Relaxed structures from a DFT study of the aqueous cleavage of the Si-N bond of SiF3-N(SiH3)2 (a cluster model of silicon nitride) by H2SO4; 3 further explicit waters, its parts already together

They can include metastable forms and fragments. Learned potentials proposed many of the starting structures.

The reactants' complex (3 F, 14 H, 1 N, 7 O, 1 S and 3 Si atoms, singlet), relaxed in B3LYP-D4 in a continuum of water:
29
pbc="F F F"
F 1.339 -1.14 0.053
Si 1.108 -0.875 -1.502
F 2.458 -1.462 -2.137
F -0.03 -1.853 -2.017
N 0.932 0.728 -1.973
Si -0.574 1.472 -2.535
Si 2.342 1.8 -2.021
O -3.039 -0.38 1.488
S -2.455 -0.87 0.249
O -1.92 -2.341 0.523
O -3.379 -1.041 -0.852
O -1.263 -0.071 -0.126
O 0.213 0.125 3.503
O 0.011 -2.341 2.336
O -0.226 1.553 1.528
H -1.174 2.345 -1.506
H -0.172 2.335 -3.677
H -1.517 0.442 -3.006
H 3.349 1.279 -1.069
H 2.918 1.861 -3.384
H 1.889 3.15 -1.615
H -0.019 -3.106 2.934
H -1.205 -2.348 1.233
H 0.118 -0.803 3.169
H -0.019 0.964 2.403
H -0.481 0.241 4.172
H 0.836 -2.438 1.83
H 0.619 1.857 1.153
H -0.66 0.918 0.844

The products' complex (3 F, 14 H, 1 N, 7 O, 1 S and 3 Si atoms, singlet), relaxed in B3LYP-D4 in a continuum of water:
29
pbc="F F F"
F -0.797 2.436 1.407
Si -1.315 1.438 0.118
F -2.725 2.256 0.091
F -1.848 0.468 -1.148
N 0.672 -0.478 -2.16
Si -0.525 -0.667 -3.538
Si 2.432 -0.841 -2.472
O -0.24 -1.838 0.1
S -1.292 -1.447 1.038
O -1.206 0.128 1.193
O -1 -1.909 2.406
O -2.63 -1.795 0.613
O 0.623 -0.697 3.964
O 0.371 1.756 3.734
O -0.001 1.873 -0.808
H 0.258 -1.284 -4.631
H -0.979 0.683 -3.907
H -1.595 -1.565 -3.078
H 2.838 0.038 -3.585
H 3.143 -0.537 -1.217
H 2.495 -2.27 -2.832
H 0.337 -1.065 -1.354
H -0.009 -1.178 3.315
H 1.536 -0.933 3.719
H 0.506 0.365 3.854
H -0.183 2.113 4.447
H -0.084 1.993 2.894
H 0.574 0.495 -1.774
H 0.644 2.46 -0.386

An intermediate (3 F, 14 H, 1 N, 7 O, 1 S and 3 Si atoms, singlet), relaxed in B3LYP-D4 in a continuum of water:
29
pbc="F F F"
F -0.941 -2.683 -0.126
Si 0.251 -1.719 0.408
F 1.264 -1.154 -0.76
F 1.258 -3.033 0.656
N 0.367 -1.136 2.02
Si 1.634 -1.794 3.048
Si -0.72 0.078 2.675
O -2.16 1.461 -1.012
S -2.039 0.023 -0.888
O -0.833 -0.245 -0.013
O -1.688 -0.577 -2.291
O -3.2 -0.691 -0.441
O -0.012 0.842 -3.723
O 0.153 2.898 -0.386
O 1.59 1.354 -1.716
H 1.725 -0.922 4.244
H 1.342 -3.173 3.506
H 2.951 -1.767 2.371
H -0.557 0.044 4.149
H -2.137 -0.224 2.38
H -0.397 1.451 2.219
H 1.051 1.22 -2.56
H -1.047 -0.007 -2.834
H 0.374 0.309 -4.44
H -0.42 1.612 -4.156
H 1.025 2.024 -1.11
H 0.322 2.839 0.569
H -0.735 2.495 -0.518
H 1.578 0.475 -1.27

An intermediate (3 F, 14 H, 1 N, 7 O, 1 S and 3 Si atoms, singlet), relaxed in B3LYP-D4 in a continuum of water:
29
pbc="F F F"
F 1.311 0.901 1.128
Si 1.239 -0.474 0.168
F 1.273 -1.503 1.47
F 2.889 -0.538 -0.049
N 1.151 0.7 -1.412
Si -0.307 1.801 -1.477
Si 1.453 -0.083 -3.032
O -2.868 -0.835 -0.251
S -1.683 -1.459 0.299
O -0.535 -0.418 0.112
O -1.797 -1.735 1.741
O -1.259 -2.667 -0.432
O -2.032 0.117 3.489
O -0.602 1.987 2.715
O 1.134 -1.96 -0.99
H 0.127 2.931 -2.331
H -0.665 2.299 -0.143
H -1.39 1.064 -2.148
H 2.715 -0.838 -2.982
H 1.571 1.049 -3.981
H 0.279 -0.9 -3.377
H 0.253 -2.448 -0.9
H -1.95 -0.634 2.796
H -1.414 0.934 3.165
H -1.684 -0.218 4.335
H -1.118 2.594 2.159
H 0.087 1.614 2.123
H 1.962 1.322 -1.268
H 1.861 -2.603 -0.927

An intermediate (3 F, 14 H, 1 N, 7 O, 1 S and 3 Si atoms, singlet), relaxed in B3LYP-D4 in a continuum of water:
29
pbc="F F F"
F -0.82 1.919 0.988
Si -1.769 0.859 0.172
F -3.115 0.331 0.913
F -2.594 2.099 -0.563
N -0.812 -0.579 1.112
Si -0.404 -0.194 2.849
Si -1.605 -2.214 0.967
O 0.349 -1.814 -1.795
S 1.841 -1.338 -1.509
O 2.612 -2.557 -1.538
O 2.188 -0.367 -2.543
O 1.792 -0.707 -0.167
O 1.934 1.889 0.19
O -1.226 0.219 -1.257
O 1.841 2.361 -2.236
H -0.168 -1.495 3.512
H 0.82 0.626 2.853
H -1.564 0.494 3.441
H -0.523 -3.215 1.039
H -2.516 -2.332 2.123
H -2.335 -2.281 -0.31
H -0.285 -1.042 -1.698
H 1.867 2.208 -0.836
H 1.923 0.879 0.127
H 1.099 2.145 0.633
H 0.968 2.666 -2.534
H -1.523 0.674 -2.062
H 1.908 1.418 -2.518
H 0.117 -0.651 0.646

An intermediate (3 F, 14 H, 1 N, 7 O, 1 S and 3 Si atoms, singlet), relaxed in B3LYP-D4 in a continuum of water:
29
pbc="F F F"
F 2.859 -0.045 -0.229
Si 1.453 -0.934 -0.067
F 1.974 -1.523 1.441
F 2.082 -2.217 -0.932
N 0.829 -0.084 -1.739
Si 0.744 1.737 -1.751
Si -0.679 -0.832 -2.431
O -0.274 2.063 2.359
S 0.82 1.158 2.116
O 0.624 0.51 0.764
O 2.147 1.683 2.272
O 0.611 -0.026 3.147
O -2.606 1.297 0.961
O -2.17 -1.18 1.286
O -0.095 -1.746 0.078
H 0.9 2.121 -3.172
H 1.819 2.333 -0.946
H -0.603 2.11 -1.279
H -0.491 -2.282 -2.602
H -0.825 -0.197 -3.765
H -1.831 -0.455 -1.598
H 1.162 -0.796 2.859
H -1.857 1.719 1.433
H -2.374 -0.169 1.144
H -2.472 1.522 0.025
H -2.05 -1.323 2.241
H -1.245 -1.413 0.793
H 1.586 -0.321 -2.398
H -0.037 -2.709 -0.01

An intermediate (3 F, 14 H, 1 N, 7 O, 1 S and 3 Si atoms, singlet), relaxed in B3LYP-D4 in a continuum of water:
29
pbc="F F F"
F 2.136 -1.707 -2.051
Si 1.235 -0.745 -1.098
F 0.475 -2.143 -0.448
F 1.783 0.627 -1.905
N 1.809 -0.22 0.439
Si 1.944 -1.348 1.774
Si 2.326 1.443 0.639
O -1.755 -2.872 0.874
S -2.633 -1.582 0.556
O -2.004 -0.475 1.292
O -2.533 -1.366 -0.897
O -3.952 -1.934 1.012
O -1.044 2.167 -1.904
O -0.347 -0.329 -1.719
O -1.77 1.966 0.571
H 0.642 -1.631 2.422
H 2.549 -2.626 1.332
H 2.841 -0.74 2.786
H 1.299 2.391 0.148
H 2.497 1.678 2.094
H 3.619 1.735 -0.027
H -0.856 -2.76 0.48
H -1.85 0.972 0.818
H -1.754 2.404 -2.524
H -0.332 2.816 -2.041
H -1.206 -0.79 -1.411
H -0.556 0.635 -1.936
H -1.486 2.067 -0.406
H -1.077 2.366 1.13

An intermediate (3 F, 14 H, 1 N, 7 O, 1 S and 3 Si atoms, singlet), relaxed in B3LYP-D4 in a continuum of water:
29
pbc="F F F"
F 1.147 2.125 -0.211
Si -0.45 1.849 0.201
F -2.038 1.537 0.616
F -0.627 3.399 0.634
N 0.129 0.616 1.453
Si 1.481 1.26 2.532
Si -1.156 -0.333 2.363
O 1.155 -1.886 -2.379
S 0.708 -2.264 -1.042
O 1.24 -3.757 -0.788
O -0.731 -2.424 -0.912
O 1.306 -1.431 0.002
O 0.958 0.772 -3.078
O -0.757 1.284 -1.362
O -2.449 -0.452 -1.856
H 1.296 2.716 2.639
H 1.281 0.601 3.838
H 2.756 0.872 1.908
H -0.386 -1.346 3.113
H -1.822 0.608 3.279
H -2.053 -0.977 1.394
H 1.143 -0.181 -2.898
H 2.212 -3.801 -0.868
H 0.615 -0.117 0.869
H 1.801 1.235 -2.949
H 0.016 1.135 -2.085
H -1.56 0.606 -1.564
H -3.255 -0.398 -1.317
H -1.961 -1.244 -1.531

A reactant or product on its own (3 F, 1 H, 4 O, 1 S and 1 Si atoms, singlet), relaxed in B3LYP-D4 in a continuum of water:
10
pbc="F F F"
O 1.395 1.017 0.937
S 0.072 1.256 0.472
O -0.309 2.484 -0.131
O -0.877 0.892 1.655
O -0.289 0.121 -0.589
Si 0.321 -1.366 -0.879
F 1.748 -1.266 -1.529
F 0.421 -2.199 0.45
F -0.664 -2.067 -1.879
H -1.816 1.128 1.492
